Relaxed structures: bilayer Mn2SbTe2

The layers stand free in vacuum.

One layer alone (Mn2SbTe2), relaxed in r2SCAN+rVV10:
5
Lattice="4.0789 0 0 -2.0394 3.5324 0 0 0 29.16" pbc="T T F"
Te 0 2.355 16.114
Mn 0 0 17.427
Sb 2.039 1.177 18.954
Mn 0 0 20.484
Te 0 2.355 21.797
